Relaxed structures from a DFT study of an N vacancy near the interface of Si3N4 on the polar faces of Al0.25Ga0.75N

They can include metastable forms and reference structures, such as a clean host or a free molecule. Learned potentials proposed many of the starting structures, and made any amorphous part.

A reaction's end (Al20Ga55H22N145Si50, charge +2), relaxed in r2SCAN:
292
Lattice="11.4786 0 0 -0.4415 11.4701 0 -0.3003 -0.2072 23.7841" pbc="T T T"
H 7.295 10.317 0.026
N 10.193 1.198 0.482
N 0.037 6.628 0.542
N 9.171 4.406 0.682
N 6.986 1.98 0.789
N 3.827 2.713 0.834
N 0.745 3.52 0.839
N 6.084 5.027 0.766
N 2.119 8.896 0.842
N 10.558 9.677 0.825
N 4.3 11.078 0.777
N 8.297 7.367 0.918
N 5.238 8.043 0.907
N 1.632 0.411 0.966
N 3.094 5.805 0.962
N 7.468 10.422 1.016
Ga 8.741 2.495 1.219
Al 0.401 1.68 1.343
Ga 10.134 7.851 1.312
Al 9.25 10.967 1.311
Ga 6.529 0.275 1.405
Ga 3.36 0.892 1.426
Ga 5.681 3.19 1.381
Ga 2.572 4.092 1.445
Ga 10.948 4.871 1.389
Ga 7.829 5.568 1.433
Al 4.761 6.269 1.439
Ga 1.783 7.048 1.364
Al 0.833 10.181 1.409
Ga 6.981 8.628 1.53
Ga 3.897 9.329 1.485
N 8.783 2.511 3.246
N 0.357 1.755 3.269
N 5.655 3.318 3.35
N 10.96 4.842 3.311
N 10.095 7.832 3.289
N 0.849 10.067 3.335
N 9.23 10.926 3.251
N 6.52 0.202 3.364
N 3.486 0.95 3.383
N 2.572 4.052 3.401
N 7.82 5.544 3.367
N 4.82 6.328 3.369
N 1.726 7.111 3.377
N 3.89 9.317 3.419
N 6.944 8.607 3.451
Ga 1.681 0.441 3.893
Ga 10.096 1.25 3.905
Ga 6.988 2.011 3.903
Ga 0.804 3.518 3.946
Ga 9.196 4.282 3.928
Al 3.037 5.826 3.901
Ga 10.545 9.619 3.921
Ga 7.439 10.429 3.936
Ga 3.898 2.751 3.97
Al 6.078 5.052 3.956
Ga -0.04 6.604 3.974
Ga 8.328 7.336 3.957
Al 5.208 8.074 3.999
Al 2.135 8.852 3.987
Ga 4.338 11.139 4.018
N 6.094 5.037 5.848
N 2.991 5.843 5.842
N 1.688 0.446 5.89
N 10.104 1.241 5.885
N 6.982 1.953 5.892
N 3.889 2.747 5.921
N 0.775 3.539 5.914
N 9.246 4.293 5.892
N -0.038 6.547 5.948
N 8.326 7.35 5.917
N 5.186 8.127 5.888
N 2.158 8.853 5.901
N 10.524 9.603 5.926
N 7.419 10.455 5.913
N 4.368 11.125 5.981
Ga 9.212 10.94 6.394
Al 6.54 0.214 6.514
Ga 3.456 0.962 6.54
Ga 0.399 1.739 6.526
Ga 8.745 2.5 6.475
Ga 5.661 3.254 6.514
Ga 2.57 4.051 6.502
Al 10.977 4.783 6.5
Ga 7.856 5.537 6.466
Ga 4.765 6.314 6.499
Al 1.72 7.094 6.473
Ga 6.962 8.641 6.475
Al 3.892 9.366 6.512
Ga 0.829 10.136 6.531
Ga 10.095 7.805 6.574
H 9.146 9.718 8.138
N 6.534 0.217 8.43
N 8.748 2.478 8.431
N 10.982 4.782 8.403
N 7.818 5.536 8.41
N 1.701 7.11 8.371
N 6.963 8.62 8.436
N 3.932 9.328 8.408
N 3.439 1.014 8.512
N 0.419 1.687 8.517
N 5.635 3.284 8.48
N 2.609 4.006 8.473
N 4.815 6.311 8.465
N 0.885 10.208 8.531
N 9.201 10.7 8.47
Ga 9.19 4.312 9.015
Al 6.092 5.029 9.045
Ga -0.066 6.603 8.978
Ga 8.317 7.323 8.973
Al 5.219 8.074 9.022
Ga 10.12 1.379 9.134
Ga 6.961 2 9.097
Al 3.908 2.768 9.099
Ga 0.858 3.534 9.136
Ga 3.012 5.812 9.087
Ga 2.186 8.845 9.127
Ga 7.323 10.401 9.149
Ga 4.301 11.136 9.068
Al 1.77 0.492 9.174
Ga 10.757 9.96 9.45
N 9.194 4.309 10.93
N 6.131 5.008 10.934
N -0.034 6.669 10.899
N 8.375 7.396 10.873
N 5.218 8.087 10.904
N 10.06 1.277 11.034
N 3.905 2.774 10.996
N 2.957 5.848 11.028
N 4.263 11.054 11.005
N 1.685 0.455 11.085
N 7.036 1.985 11.059
N 0.813 3.496 11.125
N 2.186 8.818 11.085
N 7.422 10.417 11.073
N 10.574 9.789 11.317
Ga 10.963 4.875 11.515
Ga 6.447 0.185 11.618
Al 8.772 2.587 11.582
Ga 5.668 3.239 11.646
Ga 7.864 5.622 11.571
Ga 4.78 6.273 11.561
Ga 10.101 7.896 11.62
Ga 6.984 8.585 11.562
Al 3.944 9.269 11.617
Ga 3.481 0.984 11.72
Al 0.359 1.706 11.665
Al 1.668 7.081 11.669
Ga 2.608 4.064 11.794
Ga 9.09 11.048 11.847
Ga 1.013 10.139 11.958
H 0.195 1.467 13.227
H 3.644 1.11 13.287
N 6.095 0.035 13.439
N 8.961 2.945 13.374
N 10.805 5.21 13.432
N 5.011 6.112 13.449
N 6.986 8.272 13.434
N 8.089 5.773 13.473
N 1.39 7.167 13.532
N 9.994 7.822 13.494
N 4.066 8.697 13.55
N 5.582 3.148 13.729
N 2.955 4.285 13.655
N 9.034 -0.004 13.81
N 1.595 9.841 13.834
H 6.553 3.407 13.944
H -0.005 4.539 13.856
Si 9.162 4.57 13.925
Si 8.397 7.416 14.014
Si 5.493 7.619 14.046
H 4.266 9.627 13.959
Si -0.208 6.846 14.124
Si 4.556 4.664 14.221
H 0.451 2.646 14.303
Si 2.394 8.339 14.325
H 9.335 10.979 14.381
Si 5.627 1.365 14.488
Si 6.96 11.194 14.502
Si 8.853 1.741 14.579
N 0.553 3.403 14.988
Si 2.176 3.905 15.123
Si 0.9 10.612 15.127
N 7.282 1.397 15.158
N 1.529 0.814 15.377
N 10.671 10.653 15.531
N 9.209 4.323 15.588
N 3.378 2.746 15.702
N 8.464 7.856 15.711
N 4.668 0.476 15.777
N 10.11 1.844 15.767
N 5.691 7.662 15.751
N 6.592 10.179 15.79
N 4.71 4.845 15.946
N -0.384 6.793 15.865
Si 10.626 3.466 16.028
N 2.81 8.045 16.002
Si -0.095 0.811 16.15
Si 3.027 1.188 16.148
H 9.027 5.103 16.206
N 1.95 5.261 16.241
Si 7.038 8.591 16.305
Si 4.542 3.354 16.848
Si 9.804 7.583 16.755
Si 4.373 7.93 16.751
N 1.281 10.018 16.752
Si 5.27 10.867 16.792
H 6.445 2.092 16.952
Si 0.501 5.754 17.011
Si 3.44 5.401 17.058
Si -0.372 10.197 17.157
N 4.242 9.578 17.381
N 11.077 4.213 17.468
Si 2.507 9.165 17.463
N 5.699 2.378 17.592
H 6.81 6.044 17.693
N 2.593 1.359 17.79
N 10.292 8.916 17.794
N -0.145 0.315 17.864
N 9.398 6.429 17.94
N 6.85 0.124 18.036
N 4.053 6.707 17.954
N 7.081 8.769 18.012
N 3.487 4.01 18.053
H 2.045 0.617 18.2
N 0.605 6.751 18.442
H 8.733 2.142 18.529
Si 7.926 5.99 18.652
Si 7.37 10.362 18.743
Si 2.669 2.737 18.798
Si 10.061 3.886 18.912
Si 5.91 1.279 19.021
N 9.645 2.206 18.977
N 8.354 4.427 19.199
Si 10.566 6.511 19.228
N 2.107 8.85 19.193
Si 10.358 0.684 19.28
N 8.976 10.671 19.362
Si 10.107 9.295 19.502
Si 6.499 8.124 19.578
Si 4.272 6.279 19.681
N 4.976 -0.066 19.815
N 1.297 3.027 19.828
Si 1.605 7.269 19.798
N 10.931 4.978 19.935
N 3.814 2.302 19.978
N 5.423 4.904 20.023
N 2.563 5.86 20.131
N 7.497 6.861 20.104
N 4.891 7.924 20.129
N 6.401 2.476 20.241
N 9.897 7.769 20.173
N 6.638 9.753 20.178
Si 7.109 4.046 20.297
N 2.138 0.319 20.364
Si 1.714 10.064 20.439
Si 1.127 4.655 20.472
N -0.031 9.887 20.456
Si 4.893 3.371 20.616
Si 3.771 0.741 20.652
Si 4.779 9.733 20.662
Si 1.124 1.595 20.909
N 10.984 0.935 20.999
H -0.391 10.702 20.97
Si 8.692 7.374 21.326
N 0.703 7.37 21.418
H 0.161 8.234 21.376
N 3.133 9.875 21.535
Si 7.257 10.091 21.776
N 8.363 0.282 22.015
N 7.344 4.325 22.038
N 0.774 4.829 22.188
N 9.545 6.03 22.221
N 8.206 8.745 22.187
H 7.553 0.837 22.316
N 4.067 0.942 22.333
N 4.501 3.65 22.272
N 5.529 10.144 22.269
Si 9.802 1.256 22.363
N 1.66 2.291 22.401
N 10.102 3.035 22.382
H 5.467 6.151 22.4
Si -0.165 6.241 22.495
Si 8.954 4.406 22.685
Si 5.759 4.757 22.791
Si 4.045 10.825 22.806
Si 3.417 2.413 22.894
Si 0.365 3.349 22.894
H 1.891 8.672 23.603
H 10.204 9.452 23.583
H 7.939 7.322 23.69
H 4.968 7.897 23.669

A reaction's end (Al20Ga55H22N145Si50, charge +2), relaxed in r2SCAN:
292
Lattice="11.4786 0 0 -0.4415 11.4701 0 -0.3003 -0.2072 23.7841" pbc="T T T"
H 7.283 10.323 0.025
N 10.191 1.201 0.48
N 0.036 6.631 0.543
N 9.171 4.408 0.683
N 6.986 1.983 0.79
N 3.827 2.716 0.835
N 0.744 3.522 0.841
N 6.083 5.029 0.767
N 2.115 8.9 0.846
N 10.555 9.68 0.825
N 4.299 11.081 0.776
N 8.296 7.371 0.922
N 5.237 8.045 0.91
N 1.628 0.416 0.967
N 3.091 5.807 0.966
N 7.466 10.425 1.013
Ga 8.739 2.496 1.23
Ga 10.133 7.856 1.32
Al 9.247 10.97 1.314
Ga 6.529 0.279 1.413
Ga 3.356 0.895 1.43
Al 0.396 1.682 1.353
Ga 5.681 3.192 1.388
Ga 10.946 4.874 1.395
Ga 7.828 5.57 1.437
Al 4.759 6.271 1.442
Ga 1.78 7.052 1.37
Al 0.828 10.186 1.417
Ga 2.57 4.094 1.451
Ga 6.98 8.635 1.536
Ga 3.894 9.333 1.486
N 9.227 10.931 3.246
N 0.347 1.757 3.277
N 8.783 2.511 3.254
N 10.955 4.847 3.316
N 10.091 7.839 3.295
N 0.842 10.073 3.339
N 6.519 0.206 3.368
N 3.482 0.954 3.385
N 5.652 3.321 3.355
N 2.565 4.054 3.406
N 7.816 5.546 3.37
N 4.816 6.33 3.372
N 1.72 7.115 3.382
N 3.885 9.322 3.418
N 6.941 8.614 3.455
Ga 1.674 0.447 3.901
Ga 10.089 1.242 3.936
Ga 6.988 2.015 3.912
Ga 9.192 4.282 3.936
Al 3.032 5.829 3.904
Ga 10.534 9.633 3.936
Ga 3.894 2.754 3.974
Ga 0.795 3.519 3.955
Al 6.075 5.055 3.96
Ga -0.047 6.609 3.981
Ga 8.323 7.34 3.955
Al 5.203 8.079 3.997
Al 2.128 8.859 3.988
Ga 7.448 10.44 3.951
Ga 4.337 11.144 4.02
N 2.984 5.847 5.845
N 1.681 0.456 5.893
N 10.09 1.221 5.904
N 6.978 1.961 5.898
N 3.882 2.752 5.926
N 0.762 3.545 5.923
N 9.238 4.296 5.901
N 6.089 5.041 5.855
N 8.314 7.354 5.916
N 5.176 8.131 5.885
N 2.154 8.858 5.901
N 10.519 9.611 5.932
N 7.42 10.465 5.915
N -0.049 6.554 5.959
N 4.364 11.131 5.982
Al 6.54 0.219 6.516
Ga 3.448 0.964 6.54
Ga 0.38 1.739 6.545
Ga 8.748 2.495 6.495
Ga 5.656 3.255 6.516
Ga 2.558 4.053 6.503
Al 10.965 4.79 6.51
Ga 7.851 5.54 6.469
Ga 4.759 6.321 6.495
Al 1.713 7.102 6.469
Ga 6.952 8.663 6.457
Al 3.885 9.372 6.509
Ga 0.824 10.144 6.531
Ga 9.205 10.911 6.529
Ga 10.086 7.83 6.563
N 6.542 0.221 8.431
N 10.963 4.795 8.423
N 7.822 5.588 8.43
N 1.698 7.12 8.37
N 6.964 8.646 8.415
N 3.927 9.332 8.407
N 3.434 1.011 8.512
N 0.414 1.71 8.532
N 8.742 2.518 8.453
N 5.629 3.297 8.486
N 2.597 4.018 8.476
N 4.813 6.322 8.467
N 0.858 10.208 8.527
N 9.214 10.923 8.502
Ga 8.401 7.421 8.803
Ga 9.165 4.324 9.02
Al 6.094 5.046 9.025
Ga -0.048 6.594 8.981
Al 5.232 8.089 9.003
Ga 10.078 1.282 9.104
Ga 6.965 2.004 9.085
Al 3.893 2.769 9.082
Ga 0.84 3.526 9.131
Ga 3.009 5.818 9.074
Ga 2.168 8.867 9.114
Ga 7.422 10.422 9.083
Ga 4.314 11.141 9.053
Al 1.748 0.495 9.164
Ga 10.63 9.957 9.309
N 8.514 7.559 10.754
N 6.05 4.97 10.932
H 8.738 6.567 10.85
N -0.039 6.686 10.905
N 5.232 8.077 10.893
N 10.066 1.309 11.048
N 3.865 2.764 10.985
N 9.144 4.342 10.964
N 2.941 5.851 11.022
N 7.449 10.396 11.046
N 4.271 11.051 10.996
N 1.697 0.48 11.084
N 7.033 1.979 11.065
N 0.789 3.522 11.129
N 2.192 8.823 11.075
N 10.606 9.853 11.251
Ga 10.949 4.895 11.527
Ga 6.987 8.585 11.538
Ga 6.467 0.155 11.596
Al 8.784 2.564 11.583
Ga 5.607 3.161 11.64
Ga 4.739 6.286 11.558
Ga 10.216 8.02 11.636
Al 3.95 9.271 11.598
Ga 3.479 0.972 11.71
Al 0.352 1.723 11.656
Al 1.672 7.093 11.661
Ga 2.584 4.069 11.789
Ga 7.654 5.282 11.797
Ga 9.109 11.07 11.815
Ga 1.02 10.169 11.913
H 0.221 1.494 13.225
H 3.712 1.118 13.28
N 6.104 0.008 13.424
N 8.952 2.96 13.383
N 10.819 5.214 13.449
N 5.037 6.096 13.435
N 7 8.245 13.4
N 8.111 5.766 13.523
N 1.397 7.173 13.526
N 10.007 7.823 13.486
N 4.078 8.688 13.535
N 5.569 3.132 13.715
N 2.951 4.289 13.65
N 9.037 0.003 13.806
N 1.601 9.848 13.814
H 6.543 3.371 13.937
H 0.018 4.545 13.864
H 4.287 9.619 13.938
Si 9.206 4.562 13.967
Si 8.413 7.438 14.01
Si 5.501 7.611 14.036
Si -0.191 6.852 14.131
Si 4.553 4.654 14.214
H 0.455 2.644 14.304
Si 2.403 8.35 14.313
H 9.341 10.985 14.37
Si 5.604 1.336 14.463
Si 6.966 11.194 14.494
Si 8.848 1.736 14.58
N 0.556 3.399 14.992
N 7.269 1.396 15.139
Si 2.179 3.903 15.123
Si 0.907 10.61 15.115
N 1.529 0.812 15.371
N 10.678 10.645 15.525
N 9.224 4.319 15.621
N 3.381 2.741 15.695
N 5.703 7.66 15.738
N 8.475 7.866 15.703
N 4.663 0.463 15.767
N 10.11 1.839 15.765
N 6.599 10.177 15.781
N 4.715 4.84 15.936
N -0.377 6.796 15.867
Si 10.641 3.452 16.048
N 2.82 8.047 15.989
Si -0.093 0.803 16.143
Si 3.026 1.184 16.144
H 9.059 5.104 16.24
N 1.956 5.263 16.236
Si 7.044 8.593 16.304
Si 4.381 7.928 16.741
N 1.291 10.015 16.742
Si 4.545 3.349 16.841
Si 9.811 7.588 16.757
Si 5.275 10.864 16.786
H 6.442 2.081 16.939
Si 0.51 5.754 17.015
Si 3.447 5.399 17.053
Si -0.361 10.194 17.153
N 4.252 9.572 17.376
N -0.384 4.21 17.479
Si 2.516 9.164 17.458
N 5.7 2.37 17.581
H 6.819 6.041 17.688
N 2.593 1.361 17.785
N 10.3 8.917 17.793
N -0.14 0.312 17.858
N 9.403 6.429 17.936
N 4.062 6.706 17.944
N 6.853 0.122 18.029
N 3.492 4.008 18.046
N 7.088 8.767 18.008
H 2.046 0.62 18.198
N 0.61 6.753 18.441
H 8.732 2.146 18.548
Si 7.931 5.989 18.651
Si 7.374 10.363 18.74
Si 2.673 2.737 18.796
Si 10.069 3.886 18.92
Si 5.912 1.28 19.016
N 9.654 2.206 18.972
N 8.363 4.427 19.201
Si 10.572 6.513 19.228
N 2.111 8.851 19.187
Si 10.365 0.683 19.279
N 8.981 10.672 19.358
Si 10.111 9.297 19.502
Si 6.503 8.124 19.578
Si 4.279 6.279 19.677
N 4.979 -0.066 19.809
N 1.303 3.03 19.828
Si 1.609 7.271 19.799
N 10.937 4.982 19.937
N 3.822 2.301 19.97
N 5.427 4.904 20.016
N 2.569 5.862 20.126
N 7.501 6.861 20.101
N 4.894 7.925 20.123
N 6.406 2.477 20.234
N 9.899 7.77 20.17
N 6.642 9.754 20.175
Si 7.114 4.046 20.298
N 2.142 0.322 20.36
Si 1.719 10.067 20.435
Si 1.133 4.656 20.476
N -0.026 9.889 20.451
Si 3.775 0.742 20.65
Si 4.898 3.372 20.613
Si 4.782 9.735 20.66
Si 1.127 1.597 20.911
N 10.988 0.935 20.998
H -0.386 10.701 20.969
Si 8.695 7.373 21.326
N 0.707 7.37 21.416
H 0.166 8.235 21.375
N 3.137 9.878 21.53
Si 7.26 10.093 21.776
N 8.366 0.283 22.013
N 7.345 4.326 22.038
N 0.778 4.83 22.19
N 9.548 6.03 22.22
N 8.208 8.746 22.182
H 7.557 0.835 22.322
N 4.071 0.944 22.33
N 4.504 3.65 22.268
N 5.53 10.147 22.265
Si 9.804 1.257 22.369
N 1.663 2.293 22.401
N 10.105 3.036 22.381
H 5.465 6.148 22.395
Si -0.162 6.242 22.499
Si 8.955 4.406 22.689
Si 5.76 4.756 22.793
Si 4.048 10.829 22.807
Si 3.42 2.414 22.895
Si 0.367 3.35 22.898
H 1.884 8.676 23.608
H 10.203 9.453 23.584
H 7.938 7.324 23.694
H 4.969 7.898 23.673

A reaction's end (Al20Ga55H22N145Si50, charge +2), relaxed in r2SCAN:
292
Lattice="11.4786 0 0 -0.4415 11.4701 0 -0.3003 -0.2072 23.7841" pbc="T T T"
H 7.317 10.404 0.014
N 10.187 1.194 0.488
N 0.024 6.628 0.549
N 9.169 4.399 0.679
N 6.98 1.983 0.792
N 3.817 2.712 0.832
N 0.734 3.519 0.844
N 6.066 5.025 0.754
N 10.545 9.673 0.838
N 4.292 11.08 0.775
N 8.281 7.366 0.917
N 5.21 8.043 0.881
N 2.097 8.896 0.855
N 1.618 0.408 0.985
N 3.074 5.805 0.98
N 7.467 10.443 1.011
Ga 8.737 2.488 1.226
Ga 10.12 7.849 1.321
Al 9.248 10.967 1.332
Ga 6.518 0.282 1.414
Ga 3.35 0.891 1.427
Al 0.388 1.68 1.356
Ga 5.671 3.188 1.379
Ga 2.56 4.086 1.448
Ga 10.942 4.874 1.4
Ga 7.813 5.551 1.403
Al 4.748 6.269 1.43
Ga 1.763 7.048 1.38
Al 0.814 10.179 1.431
Ga 6.951 8.651 1.476
Ga 3.877 9.333 1.479
N 0.341 1.754 3.281
N 8.785 2.498 3.254
N 5.644 3.309 3.347
N 10.956 4.853 3.327
N 7.8 5.509 3.333
N 10.054 7.823 3.308
N 9.229 10.911 3.27
N 6.515 0.202 3.37
N 3.477 0.946 3.383
N 2.562 4.045 3.403
N 4.813 6.327 3.36
N 1.704 7.11 3.397
N 6.901 8.627 3.399
N 3.868 9.322 3.412
N 0.821 10.061 3.358
Ga 8.244 7.316 3.83
Ga 1.669 0.444 3.896
Ga 10.089 1.229 3.944
Ga 6.987 2.01 3.908
Ga 9.195 4.271 3.924
Al 6.063 5.04 3.945
Al 3.03 5.819 3.89
Ga 7.439 10.43 3.945
Ga 3.89 2.745 3.972
Ga 0.795 3.515 3.958
Ga -0.067 6.619 4.011
Al 5.183 8.079 3.981
Al 2.12 8.854 3.993
Ga 10.523 9.6 3.967
Ga 4.332 11.141 4.019
N 6.105 5.034 5.84
N 3.017 5.826 5.834
N 8.133 7.328 5.806
H 9.045 7.772 5.841
N 1.694 0.465 5.89
N 10.102 1.2 5.909
N 6.991 1.958 5.893
N 3.896 2.746 5.922
N 0.776 3.54 5.923
N 9.264 4.293 5.89
N 5.154 8.131 5.873
N 2.16 8.856 5.907
N 7.426 10.455 5.916
N -0.012 6.567 5.994
N 10.532 9.568 5.986
N 4.372 11.13 5.981
Al 6.549 0.222 6.519
Ga 3.464 0.967 6.549
Ga 8.763 2.484 6.496
Ga 5.667 3.25 6.516
Ga 2.575 4.041 6.51
Al 10.99 4.789 6.516
Ga 7.868 5.5 6.458
Ga 4.782 6.312 6.494
Al 1.782 7.08 6.466
Ga 6.892 8.688 6.474
Al 3.884 9.378 6.515
Ga 0.863 10.173 6.539
Ga 0.386 1.737 6.553
Ga 9.211 10.895 6.554
Ga 10.541 7.928 7.04
N 6.555 0.217 8.429
N 8.761 2.509 8.443
N 11.005 4.773 8.417
N 7.839 5.543 8.397
N 1.757 7.109 8.37
N 6.952 8.643 8.421
N 3.93 9.339 8.408
N 3.446 1.01 8.518
N 0.428 1.695 8.534
N 5.644 3.286 8.479
N 2.624 4.009 8.479
N 4.846 6.321 8.461
N 0.872 10.202 8.536
N 9.222 10.913 8.515
Ga 9.211 4.304 9.031
Al 6.104 5.021 9.045
Ga 0.07 6.504 9.048
Ga 8.19 7.317 8.999
Al 5.211 8.095 9.029
Ga 10.088 1.28 9.122
Ga 6.984 2.002 9.094
Al 3.919 2.763 9.103
Ga 0.873 3.498 9.147
Ga 3.06 5.799 9.096
Ga 2.186 8.866 9.139
Ga 7.43 10.425 9.109
Ga 4.328 11.144 9.07
Al 1.766 0.491 9.181
Ga 10.648 9.988 9.354
N 9.208 4.324 10.942
N 6.15 5.015 10.931
N -0.011 6.665 10.924
N 8.388 7.405 10.865
N 5.23 8.095 10.906
N 3.919 2.778 10.999
N 2.978 5.851 11.032
N 4.276 11.059 11.005
N 1.7 0.462 11.092
N 10.076 1.306 11.059
N 7.051 1.992 11.059
N 0.831 3.504 11.136
N 2.199 8.819 11.089
N 7.443 10.425 11.056
N 10.579 9.793 11.26
Ga 10.975 4.865 11.541
Ga 6.468 0.186 11.606
Al 8.791 2.592 11.587
Ga 5.683 3.24 11.646
Ga 7.879 5.625 11.582
Ga 4.8 6.279 11.565
Ga 10.12 7.922 11.607
Ga 6.995 8.613 11.565
Al 3.954 9.28 11.623
Ga 3.492 0.985 11.723
Al 0.364 1.712 11.67
Al 1.695 7.085 11.686
Ga 2.622 4.063 11.799
Ga 9.109 11.067 11.831
Ga 1.002 10.141 11.929
H 0.233 1.482 13.237
H 3.679 1.122 13.291
N 6.105 0.031 13.43
N 8.956 2.957 13.384
N 10.81 5.214 13.446
N 6.994 8.279 13.431
N 8.097 5.786 13.478
N 5.024 6.114 13.451
N 1.401 7.167 13.54
N 10.004 7.83 13.483
N 4.073 8.702 13.553
N 5.588 3.152 13.727
N 2.963 4.29 13.658
N 9.038 0.002 13.811
N 1.591 9.843 13.825
H 6.559 3.406 13.948
H -0.002 4.545 13.878
Si 9.162 4.577 13.937
Si 8.408 7.428 14.011
Si 5.5 7.623 14.047
H 4.275 9.631 13.962
Si -0.201 6.853 14.125
Si 4.564 4.665 14.222
H 0.454 2.651 14.302
Si 2.398 8.348 14.326
H 9.338 10.985 14.379
Si 5.624 1.36 14.475
Si 6.966 11.197 14.499
Si 8.852 1.743 14.579
N 0.556 3.405 14.991
Si 2.18 3.907 15.124
Si 0.901 10.613 15.121
N 7.279 1.398 15.155
N 1.53 0.814 15.377
N 10.673 10.654 15.531
N 9.213 4.332 15.599
N 3.38 2.746 15.702
N 8.472 7.866 15.708
N 4.668 0.474 15.772
N 10.109 1.847 15.769
N 5.698 7.663 15.752
N 6.595 10.182 15.788
N 4.715 4.845 15.948
N -0.379 6.8 15.866
Si 10.628 3.467 16.031
N 2.815 8.048 16.003
Si -0.094 0.812 16.148
Si 3.028 1.187 16.145
H 9.042 5.113 16.219
N 1.953 5.264 16.242
Si 7.043 8.595 16.303
N 1.285 10.019 16.749
Si 4.544 3.353 16.847
Si 9.808 7.588 16.756
Si 4.378 7.932 16.751
Si 5.272 10.868 16.788
H 6.442 2.087 16.947
Si 0.505 5.757 17.011
Si 3.443 5.401 17.058
Si -0.367 10.198 17.156
N 4.246 9.579 17.383
N 11.082 4.214 17.471
Si 2.511 9.167 17.461
N 5.7 2.375 17.59
H 6.811 6.043 17.689
N 2.591 1.36 17.788
N 10.297 8.917 17.796
N -0.143 0.315 17.865
N 9.399 6.431 17.939
N 6.851 0.123 18.036
N 4.056 6.708 17.954
N 7.084 8.768 18.011
N 3.489 4.01 18.054
H 2.039 0.62 18.195
N 0.605 6.751 18.444
H 8.737 2.141 18.525
Si 7.927 5.989 18.648
Si 7.371 10.362 18.742
Si 2.668 2.737 18.795
Si 10.063 3.885 18.913
Si 5.911 1.278 19.018
N 9.646 2.205 18.978
N 8.355 4.426 19.198
Si 10.566 6.511 19.228
N 2.107 8.85 19.192
Si 10.358 0.682 19.279
N 8.977 10.67 19.363
Si 10.107 9.295 19.502
Si 6.499 8.122 19.575
Si 4.272 6.279 19.68
N 4.976 -0.068 19.814
N 1.298 3.028 19.831
Si 1.604 7.269 19.799
N 10.93 4.978 19.937
N 3.815 2.298 19.972
N 5.423 4.902 20.023
N 2.562 5.861 20.134
N 7.495 6.858 20.101
N 4.891 7.923 20.129
N 6.4 2.475 20.24
N 9.896 7.768 20.174
N 6.637 9.75 20.177
Si 7.108 4.045 20.294
N 2.137 0.319 20.363
Si 1.713 10.064 20.438
Si 1.126 4.655 20.475
N -0.031 9.885 20.457
Si 3.77 0.74 20.649
Si 4.892 3.368 20.611
Si 4.777 9.732 20.66
Si 1.121 1.593 20.91
N 10.982 0.932 21
H -0.392 10.698 20.974
Si 8.689 7.369 21.324
N 0.701 7.368 21.423
H 0.159 8.233 21.38
N 3.131 9.874 21.535
Si 7.254 10.083 21.776
N 8.362 0.274 22.016
N 7.34 4.323 22.037
N 0.77 4.826 22.193
N 9.541 6.025 22.221
N 8.2 8.736 22.19
H 7.55 0.832 22.307
N 4.064 0.941 22.331
N 4.492 3.648 22.265
N 5.526 10.143 22.269
Si 9.8 1.25 22.366
N 1.654 2.287 22.405
N 10.099 3.029 22.382
H 5.459 6.149 22.389
Si -0.17 6.239 22.498
Si 8.951 4.4 22.683
Si 5.749 4.755 22.779
Si 4.042 10.825 22.805
Si 3.41 2.411 22.891
Si 0.358 3.345 22.898
H 4.918 7.891 23.643
H 1.857 8.671 23.615
H 10.193 9.449 23.596
H 7.943 7.32 23.686
